Relaxed structures: Sc10Ga3As3

The amount of Ti in Sc10Ga3As3 was varied, by putting it in place of one Sc atom (next to 3 As, 3 Ga and 2 Sc) in cells of 32 and 16 atoms. In each cell the atoms and the lattice relaxed.

Sc10Ga3As3 (P-62m), relaxed in PBEsol:
{"group": "P-62m", "cell": {"a": 7.871, "c": 5.82}, "sites": [["As", "3g", 0, 0.6068, 0.5], ["Ga", "3f", 0, 0.3952, 0], ["Sc", "3f", 0, 0.7612, 0], ["Sc", "3g", 0, 0.2407, 0.5], ["Sc", "4h", "1/3", "2/3", 0.2483]]}

Sc10Ga3As3 (P-62m), relaxed in HSE06:
{"group": "P-62m", "cell": {"a": 7.933, "c": 5.907}, "sites": [["As", "3g", 0, 0.6067, 0.5], ["Ga", "3f", 0, 0.3945, 0], ["Sc", "3f", 0, 0.7609, 0], ["Sc", "3g", 0, 0.2398, 0.5], ["Sc", "4h", "1/3", "2/3", 0.2466]]}

Sc10Ga3As3 (P-62m), relaxed in HISS:
{"group": "P-62m", "cell": {"a": 7.914, "c": 5.903}, "sites": [["As", "3g", 0, 0.6065, 0.5], ["Ga", "3f", 0, 0.3941, 0], ["Sc", "3f", 0, 0.7605, 0], ["Sc", "3g", 0, 0.2398, 0.5], ["Sc", "4h", "1/3", "2/3", 0.2458]]}

Ti substituting for Sc (next to 3 As, 3 Ga and 2 Sc) in Sc10Ga3As3 (P-62m), 5% Ti, relaxed in r2SCAN:
{"group": "P3", "cell": {"a": 7.917, "c": 11.716}, "sites": [["As", "3d", 0.3302, 0.2725, 0.245], ["As", "3d", 0.3332, 0.2737, 0.7515], ["Ga", "3d", 0.3295, 0.0589, 0.0045], ["Ga", "3d", 0.3335, 0.0609, 0.4989], ["Sc", "1a", 0, 0, 0.3724], ["Sc", "1a", 0, 0, 0.623], ["Sc", "1a", 0, 0, 0.8799], ["Sc", "1c", "2/3", "1/3", 0.1245], ["Sc", "1c", "2/3", "1/3", 0.3749], ["Sc", "1c", "2/3", "1/3", 0.6235], ["Sc", "1c", "2/3", "1/3", 0.879], ["Sc", "3d", 0.0914, 0.4233, 0.2482], ["Sc", "3d", 0.0922, 0.6674, 0.0023], ["Sc", "3d", 0.0931, 0.4261, 0.7506], ["Sc", "3d", 0.0943, 0.6672, 0.4989], ["Ti", "1a", 0, 0, 0.1231]]}

Ti substituting for Sc (next to 3 As, 3 Ga and 2 Sc) in Sc10Ga3As3 (P-62m), 5% Ti, relaxed in PBEsol:
{"group": "P3", "cell": {"a": 7.857, "c": 11.543}, "sites": [["As", "3d", 0.3295, 0.2712, 0.2448], ["As", "3d", 0.3331, 0.2731, 0.7514], ["Ga", "3d", 0.3291, 0.0603, 0.0045], ["Ga", "3d", 0.3335, 0.0621, 0.4989], ["Sc", "1a", 0, 0, 0.372], ["Sc", "1a", 0, 0, 0.6241], ["Sc", "1a", 0, 0, 0.8787], ["Sc", "1c", "2/3", "1/3", 0.1253], ["Sc", "1c", "2/3", "1/3", 0.374], ["Sc", "1c", "2/3", "1/3", 0.6246], ["Sc", "1c", "2/3", "1/3", 0.8778], ["Sc", "3d", 0.0915, 0.4241, 0.2486], ["Sc", "3d", 0.0929, 0.426, 0.7505], ["Sc", "3d", 0.0933, 0.6671, 0.0019], ["Sc", "3d", 0.0952, 0.6672, 0.4992], ["Ti", "1a", 0, 0, 0.124]]}

Ti substituting for Sc (next to 3 As, 3 Ga and 2 Sc) in Sc10Ga3As3 (P-62m), 5% Ti, relaxed in HSE06:
{"group": "P3", "cell": {"a": 7.914, "c": 11.718}, "sites": [["As", "3d", 0.33, 0.2716, 0.2444], ["As", "3d", 0.3332, 0.2726, 0.7517], ["Ga", "3d", 0.3294, 0.0596, 0.0047], ["Ga", "3d", 0.3335, 0.0618, 0.4989], ["Sc", "1a", 0, 0, 0.3722], ["Sc", "1a", 0, 0, 0.623], ["Sc", "1a", 0, 0, 0.88], ["Sc", "1c", "2/3", "1/3", 0.1246], ["Sc", "1c", "2/3", "1/3", 0.3744], ["Sc", "1c", "2/3", "1/3", 0.6235], ["Sc", "1c", "2/3", "1/3", 0.8794], ["Sc", "3d", 0.092, 0.4235, 0.248], ["Sc", "3d", 0.0928, 0.6678, 0.0026], ["Sc", "3d", 0.0942, 0.4271, 0.7507], ["Sc", "3d", 0.0952, 0.6672, 0.4986], ["Ti", "1a", 0, 0, 0.1239]]}

Ti substituting for Sc (next to 3 As, 3 Ga and 2 Sc) in Sc10Ga3As3 (P-62m), 5% Ti, relaxed in HISS:
{"group": "P3", "cell": {"a": 7.894, "c": 11.709}, "sites": [["As", "3d", 0.3305, 0.272, 0.2443], ["As", "3d", 0.3333, 0.2723, 0.7518], ["Ga", "3d", 0.3297, 0.0591, 0.0049], ["Ga", "3d", 0.3334, 0.0615, 0.4989], ["Sc", "1a", 0, 0, 0.3724], ["Sc", "1a", 0, 0, 0.6226], ["Sc", "1a", 0, 0, 0.8807], ["Sc", "1c", "2/3", "1/3", 0.1242], ["Sc", "1c", "2/3", "1/3", 0.3745], ["Sc", "1c", "2/3", "1/3", 0.623], ["Sc", "1c", "2/3", "1/3", 0.88], ["Sc", "3d", 0.0916, 0.4225, 0.2475], ["Sc", "3d", 0.0922, 0.6682, 0.0031], ["Sc", "3d", 0.0943, 0.4271, 0.7509], ["Sc", "3d", 0.0949, 0.6672, 0.4982], ["Ti", "1a", 0, 0, 0.1239]]}

Ti substituting for Sc (next to 3 As, 3 Ga and 2 Sc) in Sc10Ga3As3 (P-62m), 10% Ti, relaxed in r2SCAN:
{"group": "P3", "cell": {"a": 7.9, "c": 5.81}, "sites": [["As", "3d", 0.3948, 0.0033, 0.5072], ["Ga", "3d", 0.3966, 0.3928, 0.9932], ["Sc", "1b", "1/3", "2/3", 0.2458], ["Sc", "1b", "1/3", "2/3", 0.7504], ["Sc", "1c", "2/3", "1/3", 0.2489], ["Sc", "3d", 0.2417, 0.0013, 0.9975], ["Sc", "3d", 0.2433, 0.2416, 0.5025], ["Ti", "1c", "2/3", "1/3", 0.7541]]}

Ti substituting for Sc (next to 3 As, 3 Ga and 2 Sc) in Sc10Ga3As3 (P-62m), 10% Ti, relaxed in PBEsol:
{"group": "P3", "cell": {"a": 7.839, "c": 5.728}, "sites": [["As", "3d", 0.3293, 0.0587, 0.508], ["Ga", "3d", 0.3291, 0.2684, 0.9929], ["Sc", "1a", 0, 0, 0.25], ["Sc", "1c", "2/3", "1/3", 0.2479], ["Sc", "1c", "2/3", "1/3", 0.7487], ["Sc", "3d", 0.0918, 0.6676, 0.5018], ["Sc", "3d", 0.0939, 0.4263, 0.9977], ["Ti", "1a", 0, 0, 0.7521]]}

Ti substituting for Sc (next to 3 As, 3 Ga and 2 Sc) in Sc10Ga3As3 (P-62m), 10% Ti, relaxed in HSE06:
{"group": "P3", "cell": {"a": 7.892, "c": 5.815}, "sites": [["As", "3d", 0.3958, 0.0035, 0.5081], ["Ga", "3d", 0.3977, 0.3937, 0.9927], ["Sc", "1b", "1/3", "2/3", 0.2458], ["Sc", "1b", "1/3", "2/3", 0.7505], ["Sc", "1c", "2/3", "1/3", 0.2491], ["Sc", "3d", 0.2412, 0.0018, 0.9974], ["Sc", "3d", 0.2431, 0.2406, 0.5026], ["Ti", "1c", "2/3", "1/3", 0.7521]]}

Ti substituting for Sc (next to 3 As, 3 Ga and 2 Sc) in Sc10Ga3As3 (P-62m), 10% Ti, relaxed in HISS:
{"group": "P3", "cell": {"a": 7.87, "c": 5.811}, "sites": [["As", "3d", 0.3957, 0.0031, 0.5083], ["Ga", "3d", 0.3972, 0.3934, 0.9924], ["Sc", "1b", "1/3", "2/3", 0.2448], ["Sc", "1b", "1/3", "2/3", 0.7515], ["Sc", "1c", "2/3", "1/3", 0.2481], ["Sc", "3d", 0.2418, 0.0022, 0.9973], ["Sc", "3d", 0.2439, 0.2408, 0.5032], ["Ti", "1c", "2/3", "1/3", 0.7523]]}
